Relaxed surfaces of Tl4PbSrTi2S8 (P2)

Miller indices refer to the conventional cell with roughly a = 7.5 Å, b = 7.8 Å, c = 7.2 Å, beta = 89.6°. A slab's termination, or an adsorbate's site, needn't be the most stable one. Unless it was free, the lattice is the bulk crystal's, which may come from another functional.

A (110) slab (2 Pb, 16 S, 2 Sr, 4 Ti and 8 Tl atoms), relaxed in r2SCAN+rVV10 with the first 9 atoms held:
32
Lattice="7.1343 0 0 0.1394 10.8929 0 0 0 26.4332" pbc="T T F"
Pb 3.637 0.635 11.047
S 5.296 6.564 12.049
S 1.212 1.212 12.524
Tl 0.139 4.343 12.719
Tl 3.707 3.904 13.142
Tl 0.209 9.196 13.291
Tl 3.776 8.801 13.67
S 4.79 0.946 13.892
S 1.765 6.511 14.369
Tl 4.173 9.482 8.094
Tl 3.683 3.614 8.284
S 4.901 6.652 8.411
S 1.765 1.259 8.981
Sr 0.154 7.255 9.983
S 6.271 10.044 10.335
S 2.189 5.08 10.4
Ti 3.777 6.691 10.365
Ti 0.121 1.144 10.497
S 5.612 2.729 10.452
S 2.677 8.661 10.492
Sr 0.156 1.589 15.252
S 6.155 4.413 15.747
Ti 3.747 1.069 15.931
S 5.822 8.08 15.902
Ti 0.136 6.376 15.972
S 2.261 10.372 16.011
S 2.592 3.082 16.071
Pb 3.498 5.793 16.411
S 5.395 0.973 17.429
S 1.224 6.351 17.947
Tl 0.181 9.486 18.077
Tl 0.394 3.553 18.278

A (110) slab (2 Pb, 16 S, 2 Sr, 4 Ti and 8 Tl atoms), relaxed in r2SCAN+rVV10 with the first 9 atoms held:
32
Lattice="7.1343 0 0 0.1394 10.8929 0 0 0 25.9052" pbc="T T F"
S 5.296 0.907 11.521
S 1.352 6.448 11.996
Tl 0.279 9.579 12.191
Tl 3.846 9.139 12.614
Tl 0.209 3.538 12.763
Tl 3.776 3.144 13.142
S 4.93 6.181 13.364
S 1.765 0.853 13.841
Sr 0.279 6.874 14.793
Tl 3.724 9.006 7.873
S 4.545 1.075 8.023
S 1.626 6.477 8.457
Sr 7.111 1.697 9.304
Ti 3.59 1.111 10.01
S 2.16 10.336 10.04
S 6.152 4.378 10.089
Ti 0.089 6.383 10.068
S 5.606 8.006 10.076
Pb 3.56 5.785 10.307
S 2.404 3.001 10.479
Ti 3.945 6.322 15.379
Pb 3.775 0.113 15.641
Ti 0.393 0.726 15.644
S 2.33 4.708 15.63
S 2.825 8.3 15.617
S 5.953 2.346 15.742
S 6.568 9.643 15.672
S 5.537 6.07 16.969
S 1.759 0.785 17.468
Tl 4.042 3.675 17.727
Tl 0.439 3.769 17.737
Tl 1.068 8.904 17.972

A (100) slab (2 Pb, 16 S, 2 Sr, 4 Ti and 8 Tl atoms), relaxed in r2SCAN+rVV10 with the first 12 atoms held:
32
Lattice="7.1343 0 0 0 7.8502 0 0 0 29.7019" pbc="T T F"
Tl 3.776 1.316 12.986
Tl 0.209 1.863 12.986
Pb 3.776 5.099 12.986
Ti 0.209 5.798 12.986
S 5.787 7.03 14.07
S 1.352 4.492 14.45
S 4.93 3.351 15.252
S 2.257 0.827 15.706
Ti 3.846 2.054 16.762
Sr 0.279 2.86 16.762
Tl 3.846 6.002 16.762
Tl 0.279 6.613 16.762
S 4.828 3.434 7.825
S 2.162 0.892 8.204
Ti 3.802 2.038 9.23
Sr 0.188 2.84 9.21
Tl 3.956 5.774 9.305
Tl 0.424 6.689 9.286
S 5.466 0.786 10.243
S 2.675 3.369 10.737
S 6.215 4.495 11.521
S 1.749 7.052 11.899
S 5.436 0.825 17.825
S 2.78 3.361 18.252
S 6.448 4.516 19.107
S 2.088 7.111 19.482
Tl 4.258 1.384 20.434
Tl 0.689 2.247 20.548
Pb 3.883 5.278 20.544
Ti 0.426 5.901 20.56
S 5.92 7.041 21.584
S 1.55 4.584 21.987

A (010) slab (2 Pb, 16 S, 2 Sr, 4 Ti and 8 Tl atoms), relaxed in r2SCAN+rVV10 with the first 12 atoms held:
32
Lattice="7.1343 0 0 0.1394 7.5518 0 0 0 29.4535" pbc="T T F"
Sr 0 0 11.871
Ti 3.567 0 12.676
Tl 0.07 3.776 12.867
Tl 3.637 3.776 13.415
S 5.156 1.056 13.903
S 2.117 6.495 13.903
S 1.626 2.692 15.55
S 5.648 4.86 15.55
Tl 0 0 15.968
Tl 3.567 0 16.578
Ti 0.07 3.776 16.782
Pb 3.637 3.776 17.481
S 1.671 2.728 7.635
S 5.602 4.824 7.635
Tl 0 0 7.911
Ti 0.07 3.776 8.805
Tl 3.567 0 9.059
Pb 3.637 3.776 9.391
S 6.076 2.162 10.023
S 1.197 5.389 10.023
S 2.482 1.502 11.38
S 4.792 6.049 11.38
S 6.067 2.295 18.072
S 1.207 5.257 18.072
S 2.45 1.608 19.276
S 4.824 5.944 19.276
Sr 0 0 19.859
Tl 0.07 3.776 20.44
Ti 3.567 0 20.537
Tl 3.637 3.776 21.301
S 5.128 1.062 21.711
S 2.146 6.49 21.711

A (011) slab (4 Pb, 32 S, 4 Sr, 8 Ti and 16 Tl atoms), relaxed in r2SCAN+rVV10 with the first 16 atoms held:
64
Lattice="10.6078 0 0 0.1875 15.1049 0 0 0 26.1025" pbc="T T F"
S 7.573 2.198 12.181
S 7.667 9.75 12.181
S 1.823 6.379 12.342
S 1.917 13.932 12.342
Sr 9.596 7.434 12.453
Sr 9.69 14.987 12.453
Tl 4.872 7.427 12.979
Tl 4.965 14.98 12.979
Tl 10.287 3.649 13.123
Tl 10.381 11.202 13.123
Pb 5.493 3.643 13.587
Pb 5.587 11.195 13.587
S 2.711 2.556 13.761
S 2.805 10.108 13.761
S 7.563 5.904 13.94
S 7.657 13.456 13.94
Tl 10.024 14.636 8.119
Tl 4.663 10.632 8.281
Tl 5.053 14.395 8.371
S 7.559 2.6 8.468
Tl 4.971 6.479 8.483
S 7.591 9.994 8.5
Pb 10.168 10.789 8.477
Pb 10.024 3.622 8.578
S 2.113 6.03 8.682
S 2.164 13.585 8.653
S 0.161 1.336 10.153
S 3.944 1.02 10.33
Ti 2.068 7.489 10.346
S 4.065 8.569 10.311
S 0.326 9 10.305
Ti 7.488 11.157 10.43
S 9.323 12.565 10.352
Ti 2.18 15.044 10.366
Ti 7.284 3.624 10.453
S 9.074 5.067 10.549
S 5.547 12.274 10.618
Tl 2.507 3.817 10.784
S 5.368 4.761 10.892
Tl 2.499 11.33 10.97
Tl 2.114 7.426 15.062
S 9.714 1.022 15.15
S 9.841 8.477 15.243
Tl 1.957 14.809 15.307
S 6.147 9.019 15.421
S 6.027 1.419 15.509
Ti 7.82 7.5 15.548
Ti 7.962 15.052 15.588
Ti 2.519 3.514 15.825
S 0.674 12.217 15.847
S 0.634 4.752 15.942
Ti 2.579 11.028 15.854
S 4.367 12.44 15.921
S 4.266 5.016 16.007
Tl 8.488 3.819 16.25
Tl 8.394 11.53 16.393
Sr 4.783 7.579 17.43
Sr 4.881 14.805 17.389
S 2.852 2.038 17.529
S 2.607 9.446 17.488
S 7.627 6.605 17.6
S 7.734 14.162 17.617
Tl 10.618 7.232 17.815
Tl 5.414 3.275 17.889
